Relaxed point defects in Cd3TeSe2 (Fdd2)

Each is one defect in a periodic cell, named by the atoms that it adds and removes. Nearby atoms may have rearranged, and its site needn't be the most stable one. Unless it was free, the lattice is the bulk crystal's, which may come from another functional.

Na in place of one Cd atom (Cd35NaSe24Te12, charge +1), relaxed in r2SCAN+rVV10:
72
Lattice="0 0 12.4678 -13.231 0 6.2339 0 -13.2311 6.2339" pbc="T T T"
Se -0.001 -0.106 1.702
Cd -2.305 -0.143 3.101
Cd -2.128 -4.516 3.252
Se -2.283 -2.258 4.731
Te -6.618 -2.098 4.743
Se -2.17 -6.601 4.81
Cd -0.123 -11.709 5.962
Cd -0.133 -1.652 5.995
Cd -4.395 -6.437 6.177
Cd -8.973 -2.143 6.235
Cd -4.363 -2.189 6.412
Se -8.837 -0.02 7.835
Te -4.357 -8.703 7.868
Te -8.777 -4.381 7.901
Se -4.344 -4.382 7.875
Cd -6.599 -13.06 9.337
Cd -10.753 -8.542 9.327
Cd -6.645 -0.123 9.34
Cd -11.102 -4.559 9.442
Cd -2.167 -4.609 9.383
Cd -6.635 -8.777 9.499
Cd -6.459 -4.389 9.474
Cd -2.159 -8.575 9.588
Te -2.142 -2.174 10.845
Te -2.153 -11.051 10.921
Te -11.006 -10.981 10.93
Se -6.649 -10.976 10.973
Se -11.053 -6.606 11.032
Se -6.62 -6.576 10.964
Te -10.988 -2.176 10.994
Se -6.63 -2.207 10.975
Se -2.267 -6.522 11.2
Na -13.219 -8.31 11.558
Cd -8.838 -6.43 12.406
Cd -4.491 -11.056 12.5
Cd -4.449 -2.139 12.451
Cd -8.737 -11.071 12.609
Cd -4.532 -6.683 12.565
Cd 0.001 -6.474 12.565
Cd -8.694 -2.174 12.652
Se -4.516 -8.884 14.028
Te -13.185 -5.389 14.001
Se -4.426 -0.004 14.036
Se -4.446 -13.194 14.07
Te -8.887 -8.706 14.087
Se -8.883 -4.374 14.101
Te -4.435 -4.378 14.126
Se -0.004 -4.352 14.146
Se -0.008 -13.185 14.166
Te -0.004 -8.756 14.199
Se -13.196 -7.973 14.374
Cd -10.962 -13.085 15.606
Cd -2.292 -13.034 15.571
Cd -2.473 -8.578 15.6
Cd -10.972 -0.12 15.589
Cd -6.591 -8.729 15.667
Cd -11.019 -4.572 15.695
Cd -6.763 -4.431 15.666
Cd -11.035 -8.613 15.885
Se -11.087 -2.286 17.108
Te -6.596 -11.072 17.196
Se -11.068 -10.945 17.173
Se -2.232 -10.88 17.16
Se -6.598 -6.58 17.192
Se -10.935 -6.532 17.467
Cd -8.923 -11.059 18.745
Cd -13.134 -11.034 18.832
Cd -4.312 -11.044 18.821
Cd -8.658 -6.693 18.819
Cd -13.145 -2.258 18.795
Se -8.809 -13.191 20.322
Se -8.687 -8.896 20.276

Na in place of one Cd atom (Cd35NaSe24Te12, atomic moments summing to 0.6 μB), relaxed in r2SCAN+rVV10:
72
Lattice="0 0 12.4678 -13.231 0 6.2339 0 -13.2311 6.2339" pbc="T T T"
Se -0.444 -0.228 1.195
Cd -2.347 -0.167 3.001
Cd -2.105 -4.464 3.225
Se -2.215 -2.232 4.686
Te -6.473 -2.148 4.662
Se -2.259 -6.61 4.77
Cd -8.832 -2.243 6.039
Cd -0.236 -11.097 6.303
Cd -0.077 -6.774 6.269
Cd -4.426 -6.41 6.299
Cd -0.118 -2.104 6.273
Cd -4.247 -2.181 6.38
Na -11.725 -2.155 7.425
Se -8.817 -0.099 7.742
Se -0.046 -8.919 7.832
Te -4.462 -8.751 7.844
Te -8.865 -4.446 7.839
Se -4.37 -0.003 7.881
Se -0.036 -0.033 7.887
Se -4.33 -4.316 7.956
Cd -6.613 -0.156 9.285
Cd -10.989 -8.81 9.435
Cd -2.15 -8.719 9.422
Cd -11.218 -4.75 9.403
Cd -6.539 -4.42 9.427
Cd -6.735 -8.803 9.482
Cd -2.194 -4.33 9.587
Te -2.237 -11.12 10.89
Se -6.621 -6.598 10.945
Te -11.049 -2.236 10.876
Se -6.586 -2.233 10.938
Te -11.109 -11.139 10.978
Se -6.649 -10.997 10.981
Se -2.195 -6.587 10.973
Se -11.049 -6.727 11.073
Te -1.848 -1.997 11.298
Cd -4.412 -6.725 12.433
Cd -4.401 -2.081 12.445
Cd -8.792 -11.092 12.526
Cd -8.793 -6.488 12.456
Cd -8.717 -2.186 12.528
Cd -0.004 -11.164 12.562
Cd -4.498 -11.076 12.561
Se -4.45 -8.847 14.021
Te -0.031 -8.789 14.045
Se -8.812 -4.37 14.037
Te -4.383 -4.431 14.03
Se -8.896 -0.005 14.035
Te -8.833 -8.77 14.09
Te -13.229 -4.444 14.076
Se -0.047 -4.404 14.084
Cd -11.159 -8.753 15.641
Cd -2.345 -8.717 15.629
Cd -6.683 -4.504 15.595
Cd -11.048 -0.213 15.593
Cd -2.211 -13.144 15.693
Cd -6.515 -8.711 15.665
Cd -10.905 -4.419 15.679
Cd -10.585 -13.026 15.866
Te -6.691 -11.086 17.148
Se -2.299 -10.904 17.114
Se -11.079 -10.914 17.236
Se -11.037 -6.614 17.186
Se -6.609 -6.584 17.232
Se -11.076 -2.286 17.173
Cd -4.37 -11.076 18.733
Cd -8.84 -6.743 18.677
Cd -13.229 -6.457 18.709
Cd -8.928 -11.001 18.843
Se -4.573 -13.2 20.277
Se -8.85 -8.827 20.338
Cd -6.728 -13.06 21.785

Na in place of one Cd atom (Cd71NaSe48Te24, charge -1), relaxed in r2SCAN+rVV10:
144
Lattice="-8.8207 -13.2311 6.2339 -8.8207 13.2311 -6.2339 4.4103 -13.2311 -12.4678" pbc="T T T"
Se -4.407 -0.057 -17.053
Cd -6.621 -0.168 -15.579
Cd -6.522 -4.452 -15.477
Cd -2.299 -4.497 -15.516
Se -6.581 -6.623 -13.96
Se -2.238 -6.624 -13.959
Se -6.625 -2.27 -13.959
Te -2.194 -2.162 -13.96
Te -6.642 2.103 -13.932
Cd -4.406 -6.776 -12.457
Cd -8.798 -6.451 -12.497
Cd -0.028 -6.457 -12.495
Cd -8.743 -11.079 -12.386
Cd -4.501 -11.063 -12.354
Cd 0.126 -11.08 -12.391
Cd -8.747 -2.202 -12.356
Cd -4.506 -2.145 -12.389
Cd -4.316 2.111 -12.388
Se -8.82 -13.221 -10.834
Se -4.408 -13.233 -10.834
Se 0.007 -13.22 -10.838
Se -4.402 -8.876 -10.842
Te -8.835 -8.74 -10.846
Te 0.011 -8.746 -10.844
Te -4.406 -4.482 -10.836
Se -8.838 -4.375 -10.836
Se -8.835 -0.03 -10.824
Se -4.407 -0.018 -10.823
Cd -11.046 -0.178 -9.357
Cd -6.621 0.132 -9.363
Cd -2.268 -17.726 -9.294
Cd -6.618 -13.396 -9.348
Cd -11.018 -13.095 -9.342
Cd -2.195 -13.095 -9.348
Cd -6.532 -8.751 -9.282
Cd -6.728 -4.494 -9.278
Cd -11.015 -4.441 -9.279
Cd -2.201 -0.158 -9.349
Cd -6.553 -17.683 -9.249
Cd -11.123 -8.825 -9.2
Cd -2.281 -8.796 -9.246
Cd 2.314 -8.778 -9.239
Cd -2.097 -4.448 -9.237
Cd -6.711 4.438 -9.249
Se -6.734 -19.826 -7.779
Se -2.094 -19.818 -7.77
Te -11.026 2.131 -7.759
Se -6.618 2.238 -7.754
Se -6.609 -15.484 -7.734
Te -2.214 -15.381 -7.737
Te -6.621 -11.094 -7.736
Se -10.996 -11.021 -7.691
Se -2.202 -10.986 -7.734
Se -11.02 -6.615 -7.72
Se -6.616 -6.622 -7.714
Se -2.205 -6.623 -7.716
Se -11.034 -2.264 -7.727
Se -2.21 -2.255 -7.727
Te -6.608 -2.151 -7.729
Se -6.618 6.612 -7.733
Na -4.412 -20.255 -6.4
Cd -13.231 -6.471 -6.254
Cd -4.316 -11.118 -6.161
Cd -8.826 -6.769 -6.247
Cd 0.012 -6.768 -6.249
Cd -4.414 -6.47 -6.245
Cd -8.92 -2.134 -6.161
Cd -8.729 2.118 -6.171
Cd -8.824 6.755 -6.248
Cd -4.499 -24.307 -6.051
Cd -8.708 -15.431 -6.116
Cd -4.506 -15.435 -6.102
Cd -8.894 -11.081 -6.092
Cd -0.115 -11.085 -6.099
Cd -13.138 -2.173 -6.117
Cd -4.314 -2.175 -6.117
Cd -4.513 2.154 -6.14
Cd -8.722 11.036 -6.132
Te -4.399 -17.817 -4.705
Se -4.428 4.347 -4.655
Se -8.817 -17.61 -4.6
Se -8.809 -13.258 -4.586
Se -4.415 -13.244 -4.608
Se -8.812 -8.866 -4.615
Se 0.001 -8.869 -4.626
Te -13.234 -8.764 -4.624
Te -4.422 -8.765 -4.626
Te -8.808 -4.479 -4.618
Te 0.01 -4.474 -4.629
Se -13.229 -4.375 -4.619
Se -4.417 -4.374 -4.62
Se -13.228 0.001 -4.599
Se -8.819 -0.002 -4.601
Se -4.406 -0.002 -4.599
Te -8.823 4.459 -4.633
Se -8.826 8.847 -4.628
Se -4.397 -22.205 -4.502
Cd -6.63 -17.723 -3.089
Cd -6.599 -13.094 -3.111
Cd -2.113 -8.747 -3.052
Cd -2.295 -4.482 -3.052
Cd -15.442 -0.115 -3.116
Cd -6.616 -0.143 -3.121
Cd -11.02 0.158 -3.119
Cd -2.192 0.184 -3.119
Cd -6.709 -8.785 -3
Cd -10.93 -8.744 -3.041
Cd -11.116 -4.491 -3.04
Cd -15.338 -4.44 -3.011
Cd -6.519 -4.447 -2.999
Cd -11.115 4.441 -3.008
Cd -6.519 4.483 -3.047
Se -6.617 -19.844 -1.484
Te -6.602 -15.391 -1.504
Te -11.025 -11.091 -1.503
Se -6.613 -10.983 -1.504
Se -11.02 -6.618 -1.477
Se -6.618 -6.617 -1.476
Se -2.202 -6.616 -1.498
Se -15.446 -2.238 -1.526
Se -6.62 -2.245 -1.507
Te -11.013 -2.139 -1.507
Te -2.186 -2.13 -1.528
Te -6.608 2.144 -1.495
Te -15.458 2.17 -1.499
Se -11.025 2.252 -1.496
Se -2.172 2.27 -1.498
Cd -13.233 -6.763 -0.009
Cd -4.399 -6.761 -0.008
Cd -8.823 -6.475 0.023
Cd -8.905 -15.353 0.071
Cd -8.722 -11.076 0.091
Cd -4.496 -11.075 0.094
Cd -8.722 -2.182 0.122
Cd -13.336 -2.104 0.056
Cd -4.49 -2.104 0.053
Se -8.818 -13.223 1.626
Se -4.375 -8.882 1.579
Te -13.248 -4.45 1.578
Se -8.827 -4.364 1.622
Te -4.378 -4.449 1.576
Te -8.82 -8.755 1.651
Cd -11.167 -8.751 3.226
Cd -6.462 -8.699 3.189
